Relaxed structures from a DFT study of interstitial Y in Si (Fd-3m)

They can include metastable forms, forms that only their symmetry keeps from distorting, and reference structures, such as a clean host or a free molecule. Many lattices were held, and may come from another functional. Learned potentials proposed many of the starting structures, and made any amorphous part.

A supercell with the defect (216 Si and 1 Y atoms, charge +3), relaxed in r2SCAN:
217
Lattice="16.3327 0 0 0 0 16.3327 0 -16.3327 0" pbc="T T T"
Si 6.113 -15.65 0.684
Si 0.726 -15.623 0.709
Si 3.411 -12.919 0.687
Si 8.809 -12.893 0.666
Si 14.32 -12.885 0.709
Si 0.691 -10.2 0.687
Si 6.116 -10.2 0.681
Si 11.566 -10.197 0.684
Si 3.41 -7.495 0.681
Si 8.835 -7.496 0.688
Si 14.293 -7.498 0.684
Si 0.718 -4.802 0.666
Si 6.115 -4.776 0.688
Si 11.537 -4.81 0.712
Si 8.801 -2.073 0.712
Si 3.414 -2.045 0.684
Si 11.429 -15.512 0.82
Si 14.431 -2.182 0.82
Si 4.762 -14.286 2.047
Si 15.66 -14.283 2.05
Si 2.045 -11.565 2.044
Si 4.763 -8.847 2.047
Si 10.202 -8.846 2.047
Si 15.657 -8.849 2.047
Si 7.481 -6.13 2.045
Si 4.764 -3.408 2.047
Si 7.466 -11.55 2.052
Si 12.925 -11.545 2.052
Si 12.934 -6.151 2.054
Si 2.061 -6.145 2.052
Si 10.196 -3.414 2.053
Si 2.066 -0.685 2.052
Si 7.459 -0.676 2.054
Si 10.093 -14.179 2.156
Si 15.764 -3.517 2.156
Si 12.928 -0.683 2.176
Si 8.807 -15.67 3.442
Si 3.41 -15.647 3.414
Si 14.318 -15.625 3.447
Si 0.688 -12.922 3.411
Si 6.118 -12.927 3.407
Si 11.584 -12.893 3.441
Si 3.403 -10.207 3.407
Si 8.842 -10.204 3.408
Si 14.296 -10.201 3.414
Si 0.684 -7.492 3.407
Si 6.122 -7.489 3.408
Si 11.561 -7.496 3.415
Si 3.407 -4.769 3.408
Si 8.835 -4.775 3.414
Si 14.273 -4.803 3.442
Si 11.538 -2.073 3.449
Si 0.718 -2.026 3.441
Si 6.115 -2.049 3.415
Si 2.045 -14.288 4.767
Si 7.466 -14.282 4.784
Si 12.924 -14.281 4.789
Si 4.762 -11.565 4.767
Si 15.655 -11.565 4.767
Si 10.198 -11.55 4.784
Si 2.045 -8.849 4.767
Si 7.482 -8.846 4.768
Si 12.93 -8.848 4.771
Si 4.765 -6.129 4.768
Si 10.204 -6.13 4.769
Si 15.661 -6.145 4.784
Si 2.061 -3.413 4.784
Si 7.48 -3.406 4.769
Si 12.934 -3.415 4.79
Si 4.763 -0.68 4.771
Si 10.196 -0.676 4.79
Si 15.663 -0.686 4.789
Si 6.116 -15.653 6.134
Si 11.565 -15.65 6.137
Si 0.691 -15.647 6.133
Si 3.404 -12.927 6.126
Si 8.842 -12.927 6.131
Si 14.296 -12.92 6.133
Si 0.683 -10.207 6.126
Si 6.123 -10.208 6.127
Si 11.568 -10.201 6.134
Si 3.403 -7.488 6.127
Si 8.842 -7.489 6.128
Si 14.29 -7.495 6.134
Si 0.684 -4.769 6.131
Si 6.121 -4.769 6.128
Si 11.561 -4.776 6.135
Si 3.41 -2.042 6.134
Si 8.834 -2.049 6.135
Si 14.293 -2.045 6.137
Si 4.764 -14.285 7.485
Si 10.203 -14.286 7.488
Si 15.658 -14.285 7.483
Si 2.046 -11.564 7.483
Si 7.482 -11.565 7.488
Si 12.931 -11.562 7.486
Si 4.764 -8.847 7.486
Si 10.202 -8.848 7.486
Si 15.658 -8.846 7.485
Si 2.045 -6.128 7.488
Si 7.482 -6.129 7.485
Si 12.93 -6.132 7.487
Si 4.763 -3.408 7.486
Si 10.202 -3.408 7.485
Si 15.657 -3.408 7.488
Si 2.049 -0.68 7.485
Si 7.478 -0.68 7.487
Si 12.93 -0.681 7.486
Si 3.411 -15.653 8.838
Si 8.836 -15.647 8.839
Si 14.294 -15.649 8.835
Si 0.685 -12.926 8.84
Si 6.123 -12.927 8.846
Si 11.563 -12.92 8.839
Si 3.404 -10.207 8.846
Si 8.843 -10.207 8.846
Si 14.29 -10.199 8.838
Si 0.683 -7.487 8.846
Si 6.123 -7.488 8.847
Si 11.568 -7.495 8.839
Si 3.403 -4.768 8.846
Si 8.841 -4.769 8.843
Si 14.296 -4.775 8.839
Si 0.691 -2.048 8.839
Si 6.115 -2.042 8.839
Si 11.565 -2.045 8.836
Si 2.063 -14.279 10.186
Si 7.482 -14.288 10.204
Si 12.937 -14.279 10.182
Si 4.767 -11.564 10.203
Si 10.205 -11.565 10.204
Si 15.664 -11.548 10.186
Si 2.046 -8.844 10.203
Si 7.482 -8.849 10.204
Si 12.931 -8.847 10.201
Si 4.762 -6.128 10.204
Si 10.198 -6.145 10.189
Si 15.655 -6.128 10.204
Si 2.045 -3.405 10.204
Si 7.465 -3.413 10.189
Si 12.925 -3.413 10.183
Si 4.764 -0.68 10.201
Si 10.197 -0.685 10.183
Si 15.664 -0.674 10.182
Si 0.72 -15.666 11.529
Si 11.541 -15.623 11.524
Si 14.277 -12.891 11.529
Si 11.583 -4.802 11.532
Si 14.32 -2.07 11.524
Si 8.808 -2.027 11.532
Si 6.117 -15.647 11.559
Si 3.409 -12.925 11.564
Si 8.838 -12.922 11.561
Si 0.685 -10.201 11.564
Si 6.123 -10.207 11.566
Si 11.563 -10.2 11.558
Si 3.404 -7.487 11.566
Si 8.842 -7.492 11.566
Si 14.296 -7.494 11.559
Si 0.688 -4.772 11.561
Si 6.118 -4.768 11.566
Si 3.411 -2.047 11.558
Si 15.769 -14.175 12.814
Si 10.093 -3.517 12.818
Si 12.931 -0.68 12.797
Si 4.766 -14.285 12.924
Si 10.2 -14.283 12.922
Si 7.482 -11.565 12.927
Si 2.063 -11.547 12.918
Si 12.937 -11.543 12.918
Si 4.764 -8.846 12.925
Si 10.203 -8.849 12.925
Si 15.658 -8.844 12.924
Si 2.045 -6.128 12.927
Si 7.466 -6.145 12.921
Si 12.924 -6.15 12.919
Si 4.762 -3.408 12.925
Si 15.66 -3.411 12.922
Si 2.068 -0.674 12.918
Si 7.461 -0.686 12.919
Si 14.435 -15.509 14.148
Si 11.429 -2.182 14.151
Si 3.415 -15.649 14.288
Si 8.802 -15.625 14.264
Si 0.72 -12.89 14.305
Si 6.117 -12.92 14.286
Si 11.541 -12.885 14.262
Si 3.412 -10.199 14.292
Si 8.836 -10.201 14.286
Si 14.294 -10.196 14.288
Si 0.691 -7.494 14.286
Si 6.116 -7.495 14.292
Si 11.565 -7.498 14.289
Si 3.41 -4.775 14.286
Si 8.807 -4.803 14.309
Si 14.318 -4.809 14.264
Si 0.725 -2.07 14.262
Si 6.113 -2.045 14.289
Si 2.068 -14.279 15.646
Si 15.664 -11.543 15.646
Si 10.196 -6.152 15.648
Si 7.459 -3.415 15.648
Si 7.461 -14.281 15.658
Si 12.931 -14.159 15.651
Si 4.764 -11.562 15.652
Si 10.198 -11.545 15.657
Si 2.049 -8.846 15.651
Si 7.479 -8.848 15.652
Si 12.93 -8.847 15.652
Si 4.763 -6.132 15.652
Si 15.663 -6.15 15.658
Si 12.928 -3.537 15.655
Si 2.066 -3.413 15.657
Si 4.764 -0.68 15.652
Si 10.074 -0.683 15.654
Y 12.93 -0.681 15.653
Si 15.785 -0.679 15.651
